Relaxed structures: P63/mmc CuS(0001) on R-3m CaUO4(01-12)

2 cells of CuS(0001) on 1 of CaUO4(01-12), with [11-20] along [2-1-10]; the film is strained by +2.7% and −3.4% in the plane and +0.2% along its normal. The learned potential PET-MAD placed the film on the substrate, for up to three pairs of terminations. DFT then relaxed up to 6 Å on each side of the interface, with the rest of the substrate held and the rest of the film rigid, and the same atoms of each slab alone.

The interface (6 Ca, 12 Cu, 24 O, 12 S and 6 U atoms), relaxed in r2SCAN+rVV10:
60
Lattice="3.8572 0 0 0 6.286 0 0 0 48" pbc="T T F"
O 1.937 2.618 7.347
O 3.853 5.2 7.456
Ca 1.928 0.322 8.225
U 3.85 3.437 8.236
O 0.003 1.591 8.922
O 1.924 4.394 9.097
O 3.855 3.753 10.517
O 1.927 0.228 10.637
U 1.925 4.672 11.342
Ca 3.855 1.531 11.358
O 1.927 2.833 12.058
O 0 5.576 12.198
O 1.929 4.998 13.607
O 0 1.436 13.766
Ca 1.929 2.736 14.464
U 0 5.879 14.464
O 0 4.035 15.163
O 1.929 0.473 15.321
O 0 6.182 16.731
O 1.929 2.619 16.89
U 1.929 0.776 17.588
Ca 0 3.919 17.588
O 1.929 5.219 18.286
O 0 1.657 18.445
O 1.929 1.082 19.873
O 0 3.806 20.016
U 0 1.963 20.71
Ca 1.929 5.114 20.703
O 0 0.121 21.432
O 1.929 2.866 21.593
O 3.857 2.249 23.013
O 1.928 5.029 23.141
Ca 0 0.005 23.816
U 1.928 3.167 23.816
O 1.928 1.341 24.677
O 3.856 4.028 24.753
Cu 1.921 1.123 26.718
Cu 3.847 4.254 26.701
S 1.92 5.246 27.322
S 3.85 2.094 27.394
S 1.919 5.24 29.445
S 3.848 2.08 29.491
Cu 1.918 3.093 30.163
Cu 3.847 6.202 30.164
Cu 1.933 0.867 32.479
S 1.933 3.031 32.481
Cu 0.004 4.01 32.479
S 0.005 6.173 32.481
Cu 1.932 2.995 34.805
Cu 0.003 6.138 34.805
S 0.004 2.002 35.507
S 1.932 5.145 35.507
S 0 2.006 37.602
S 1.929 5.149 37.602
Cu 1.93 1.018 38.351
Cu 0.001 4.161 38.351
Cu 3.847 0.043 40.645
S 1.919 1.023 40.626
Cu 1.919 3.186 40.645
S 3.848 4.166 40.626

The slab of R-3m CaUO4(01-12) alone (6 Ca, 24 O and 6 U atoms), relaxed in r2SCAN+rVV10:
36
Lattice="3.8572 0 0 0 6.286 0 0 0 30.72" pbc="T T F"
O 1.937 2.618 6.676
O 3.853 5.2 6.784
Ca 1.928 0.322 7.554
U 3.85 3.437 7.564
O 0.003 1.591 8.251
O 1.924 4.394 8.426
O 3.855 3.753 9.846
O 1.927 0.228 9.965
Ca 3.855 1.531 10.687
U 1.925 4.672 10.67
O 1.927 2.833 11.386
O 0 5.576 11.526
O 1.929 4.998 12.936
O 0 1.436 13.095
Ca 1.929 2.736 13.793
U 0 5.879 13.793
O 0 4.035 14.491
O 1.929 0.473 14.65
O 0 6.182 16.06
O 1.929 2.619 16.218
U 1.929 0.776 16.917
Ca 0 3.919 16.917
O 1.929 5.219 17.615
O 0 1.657 17.774
O 1.93 1.079 19.189
O 3.852 3.808 19.333
U 3.853 1.969 20.043
Ca 1.93 5.113 20.032
O 0.005 0.123 20.752
O 1.919 2.871 20.892
O 3.843 2.261 22.285
O 1.962 5.029 22.47
Ca 0.022 0.011 23.157
U 1.918 3.183 23.157
O 1.922 1.412 23.918
O 0.086 3.988 24.048

The strained slab of P63/mmc CuS(0001) alone (12 Cu and 12 S atoms), relaxed in r2SCAN+rVV10:
24
Lattice="3.8572 0 0 0 6.286 0 0 0 26.88" pbc="T T F"
Cu 1.83 1.127 6.667
Cu 3.754 4.269 6.666
S 3.759 2.092 6.867
S 1.827 5.235 6.866
S 3.741 2.109 9.04
S 1.81 5.252 9.039
Cu 1.807 3.09 9.769
Cu 3.733 6.232 9.769
Cu 1.938 0.88 12.053
S 1.938 3.043 12.055
Cu 0.009 4.023 12.053
S 0.01 6.186 12.055
Cu 1.937 3.008 14.379
Cu 0.008 6.151 14.379
S 0.009 2.015 15.08
S 1.937 5.158 15.08
S 0.005 2.019 17.176
S 1.934 5.162 17.176
Cu 1.935 1.031 17.925
Cu 0.006 4.174 17.925
Cu 3.852 0.055 20.219
S 1.924 1.036 20.199
Cu 1.924 3.198 20.219
S 3.853 4.179 20.199

The interface (6 Ca, 12 Cu, 24 O, 12 S and 6 U atoms), relaxed in r2SCAN+rVV10:
60
Lattice="3.8572 0 0 0 6.286 0 0 0 48" pbc="T T F"
O 1.937 2.618 7.303
O 3.853 5.2 7.412
Ca 1.928 0.322 8.181
U 3.85 3.437 8.192
O 0.003 1.591 8.879
O 1.924 4.394 9.053
O 3.855 3.753 10.474
O 1.927 0.228 10.593
Ca 3.855 1.531 11.315
U 1.925 4.672 11.298
O 1.927 2.833 12.014
O 0 5.576 12.154
O 1.929 4.998 13.563
O 0 1.436 13.722
Ca 1.929 2.736 14.421
U 0 5.879 14.421
O 0 4.035 15.119
O 1.929 0.473 15.278
O 0 6.182 16.687
O 1.929 2.619 16.846
U 1.929 0.776 17.544
Ca 0 3.919 17.544
O 1.929 5.219 18.243
O 0 1.657 18.401
O 1.929 1.078 19.822
O 0 3.803 19.968
U 0 1.963 20.673
Ca 1.929 5.111 20.666
O 0 0.123 21.383
O 1.929 2.865 21.529
O 3.857 2.263 22.929
O 1.928 5.015 23.097
Ca 3.857 0.013 23.818
U 1.928 3.17 23.778
O 1.928 1.344 24.497
O 3.856 4.012 24.642
Cu 3.853 4.28 26.628
Cu 1.926 1.177 26.726
S 3.854 0.16 27.119
S 1.925 3.322 27.198
Cu 3.855 0.231 29.381
Cu 1.927 3.377 29.44
S 3.855 2.379 30.125
S 1.926 5.537 30.12
S 3.855 2.398 32.221
S 1.927 5.541 32.221
Cu 1.925 1.406 32.923
Cu 3.854 4.549 32.923
Cu 3.855 0.394 35.248
S 1.926 1.373 35.247
Cu 1.926 3.537 35.248
S 3.855 4.516 35.247
Cu 1.895 1.373 37.555
Cu 3.823 4.516 37.555
S 3.826 2.357 38.247
S 1.897 5.5 38.247
S 3.82 2.295 40.432
S 1.891 5.438 40.432
Cu 3.82 0.13 40.635
Cu 1.891 3.273 40.635

The strained slab of P63/mmc CuS(0001) alone (12 Cu and 12 S atoms), relaxed in r2SCAN+rVV10:
24
Lattice="3.8572 0 0 0 6.286 0 0 0 26.88" pbc="T T F"
S 3.85 0.187 6.684
Cu 1.921 1.168 6.665
S 1.922 3.331 6.683
Cu 3.85 4.311 6.663
Cu 3.854 0.2 8.959
Cu 1.926 3.344 8.959
S 3.855 2.355 9.707
S 1.925 5.497 9.707
S 3.853 2.37 11.803
S 1.925 5.513 11.803
Cu 1.924 1.378 12.505
Cu 3.852 4.521 12.505
Cu 3.853 0.365 14.831
S 1.924 1.345 14.829
Cu 1.924 3.509 14.831
S 3.853 4.488 14.829
Cu 1.893 1.345 17.137
Cu 3.821 4.488 17.137
S 3.824 2.328 17.829
S 1.895 5.471 17.829
S 3.818 2.267 20.014
S 1.889 5.41 20.014
Cu 3.818 0.102 20.217
Cu 1.889 3.245 20.217
